Relaxed structures: Pm-3m TlCl(110) on R-3m Sb2Te2Se(0001)

4 cells of TlCl(110) on 5 of Sb2Te2Se(0001), with [001] along [10-10]; the film is strained by −2.2% and −4.2% in the plane and +2.9% along its normal. The learned potential PET-MAD placed the film on the substrate, for up to three pairs of terminations. DFT then relaxed up to 6 Å on each side of the interface, with the rest of the substrate held and the rest of the film rigid, and the same atoms of each slab alone.

The interface (28 Cl, 30 Sb, 15 Se, 30 Te and 28 Tl atoms), relaxed in r2SCAN+rVV10:
131
Lattice="0 7.273 0 -10.4977 -3.6365 0 0 0 60.48" pbc="T T F"
Te -8.393 -0.001 6.614
Te -4.194 -0.001 6.614
Te -10.493 3.635 6.614
Te -6.294 3.635 6.614
Te -2.095 3.635 6.614
Sb -8.394 -2.423 8.337
Sb -10.494 1.214 8.337
Sb -6.295 1.213 8.337
Sb -2.096 1.214 8.337
Sb -4.195 4.85 8.337
Se -10.492 -1.21 10.134
Se -6.293 -1.21 10.134
Se -8.392 2.427 10.134
Se -4.193 2.427 10.134
Se -2.094 6.063 10.134
Sb -8.398 0 11.927
Sb -4.199 0 11.927
Sb 0 0 11.927
Sb -6.299 3.636 11.927
Sb -2.099 3.637 11.927
Te -8.398 -2.424 13.662
Te -6.299 1.212 13.662
Te -2.099 1.212 13.662
Te -4.199 4.849 13.662
Te 0 4.849 13.662
Te -6.299 -1.212 16.771
Te -8.398 2.424 16.771
Te -4.199 2.424 16.771
Te 0 2.424 16.771
Te -2.099 6.061 16.771
Sb -8.398 0 18.505
Sb -4.199 0 18.505
Sb 0 0 18.505
Sb -6.299 3.636 18.505
Sb -2.099 3.637 18.505
Se -8.398 -2.424 20.286
Se -6.299 1.212 20.286
Se -2.099 1.212 20.286
Se -4.199 4.849 20.286
Se 0 4.849 20.286
Sb -6.299 -1.212 22.068
Sb -8.398 2.424 22.068
Sb -4.199 2.424 22.068
Sb 0 2.424 22.068
Sb -2.099 6.061 22.068
Te -8.398 0 23.802
Te -4.199 0 23.802
Te 0 0 23.802
Te -6.299 3.636 23.802
Te -2.099 3.637 23.802
Te -8.398 -2.424 26.911
Te -6.299 1.212 26.911
Te -2.099 1.212 26.911
Te -4.199 4.849 26.911
Te 0 4.849 26.911
Sb -6.299 -1.212 28.646
Sb -8.398 2.424 28.646
Sb -4.199 2.424 28.646
Sb 0 2.424 28.646
Sb -2.099 6.061 28.646
Se -8.398 -0.004 30.416
Se -4.195 -0.006 30.423
Se -6.295 3.629 30.448
Se -2.094 3.629 30.441
Se -0.003 7.265 30.446
Sb -8.399 -2.459 32.232
Sb -6.3 1.22 32.225
Sb -2.098 1.199 32.239
Sb -4.202 4.82 32.236
Sb -0.004 4.845 32.234
Te -6.3 -1.228 33.94
Te -10.486 -1.231 33.954
Te -8.39 2.413 33.976
Te -4.202 2.41 33.973
Te -2.101 6.04 33.964
Tl -6.133 2.289 37.231
Cl -8.712 0.463 37.303
Cl -3.494 0.474 37.31
Cl -8.727 4.131 37.335
Cl -3.467 4.122 37.323
Tl -0.75 5.916 37.324
Tl -6.069 -1.36 37.436
Tl -0.945 2.276 37.38
Tl -8.735 -1.348 40.006
Cl -6.098 0.486 40
Cl -0.85 0.462 40.006
Tl -8.704 2.285 40.039
Tl -3.504 2.285 40.028
Cl -6.098 4.082 40.006
Cl -0.847 4.109 40.002
Tl -3.446 5.923 40.013
Tl -6.096 -1.35 42.805
Cl -8.721 0.469 42.805
Cl -3.472 0.469 42.805
Tl -6.096 2.287 42.805
Tl -0.848 2.287 42.805
Cl -8.721 4.105 42.805
Cl -3.472 4.105 42.805
Tl -0.848 5.923 42.805
Tl -8.721 -1.35 45.567
Cl -6.096 0.469 45.567
Cl -0.848 0.469 45.567
Tl -8.721 2.287 45.567
Tl -3.472 2.287 45.567
Cl -6.096 4.105 45.567
Cl -0.848 4.105 45.567
Tl -3.472 5.923 45.567
Tl -6.096 -1.35 48.33
Cl -8.721 0.469 48.33
Cl -3.472 0.469 48.33
Tl -6.096 2.287 48.33
Tl -0.848 2.287 48.33
Cl -8.721 4.105 48.33
Cl -3.472 4.105 48.33
Tl -0.848 5.923 48.33
Tl -8.719 -1.351 51.127
Tl -8.719 2.286 51.127
Tl -3.47 2.286 51.127
Tl -3.47 5.922 51.127
Cl -6.095 0.472 51.183
Cl -0.847 0.472 51.183
Cl -6.095 4.109 51.183
Cl -0.847 4.109 51.183
Tl -6.1 -1.355 53.84
Cl -8.729 0.47 53.785
Cl -3.48 0.471 53.785
Tl -6.1 2.281 53.84
Tl -0.851 2.281 53.84
Cl -8.729 4.107 53.785
Cl -3.48 4.107 53.785
Tl -0.851 5.918 53.84

The strained slab of Pm-3m TlCl(110) alone (28 Cl and 28 Tl atoms), relaxed in r2SCAN+rVV10:
56
Lattice="0 7.273 0 -10.4977 -3.6365 0 0 0 30.24" pbc="T T F"
Tl -6.064 -1.367 6.85
Tl -0.891 2.272 6.849
Tl -0.773 5.904 6.845
Cl -8.717 0.457 6.94
Cl -3.481 0.456 6.909
Tl -6.087 2.272 6.853
Cl -8.717 4.103 6.905
Cl -3.474 4.1 6.912
Tl -8.725 -1.363 9.54
Cl -6.101 0.453 9.5
Cl -0.846 0.469 9.509
Cl -6.1 4.1 9.506
Cl -0.846 4.099 9.503
Tl -3.453 5.914 9.549
Tl -8.714 2.279 9.583
Tl -3.482 2.274 9.573
Tl -6.094 -1.357 12.361
Cl -8.719 0.461 12.361
Cl -3.47 0.461 12.361
Tl -6.094 2.279 12.361
Tl -0.845 2.279 12.361
Cl -8.719 4.098 12.361
Cl -3.47 4.098 12.361
Tl -0.845 5.916 12.361
Tl -8.719 -1.357 15.123
Cl -6.094 0.461 15.123
Cl -0.845 0.461 15.123
Tl -8.719 2.279 15.123
Tl -3.47 2.279 15.123
Cl -6.094 4.098 15.123
Cl -0.845 4.098 15.123
Tl -3.47 5.916 15.123
Tl -6.094 -1.357 17.885
Cl -8.719 0.461 17.885
Cl -3.47 0.461 17.885
Tl -6.094 2.279 17.885
Tl -0.845 2.279 17.885
Cl -8.719 4.098 17.885
Cl -3.47 4.098 17.885
Tl -0.845 5.916 17.885
Tl -8.716 -1.358 20.682
Cl -6.093 0.465 20.739
Cl -0.844 0.465 20.739
Tl -8.716 2.278 20.682
Tl -3.467 2.278 20.682
Cl -6.093 4.101 20.739
Cl -0.844 4.101 20.739
Tl -3.467 5.915 20.682
Cl -8.726 0.463 23.341
Cl -3.478 0.463 23.341
Cl -8.726 4.099 23.341
Cl -3.478 4.099 23.341
Tl -6.098 -1.363 23.395
Tl -6.098 2.274 23.395
Tl -0.849 2.274 23.395
Tl -0.849 5.91 23.395
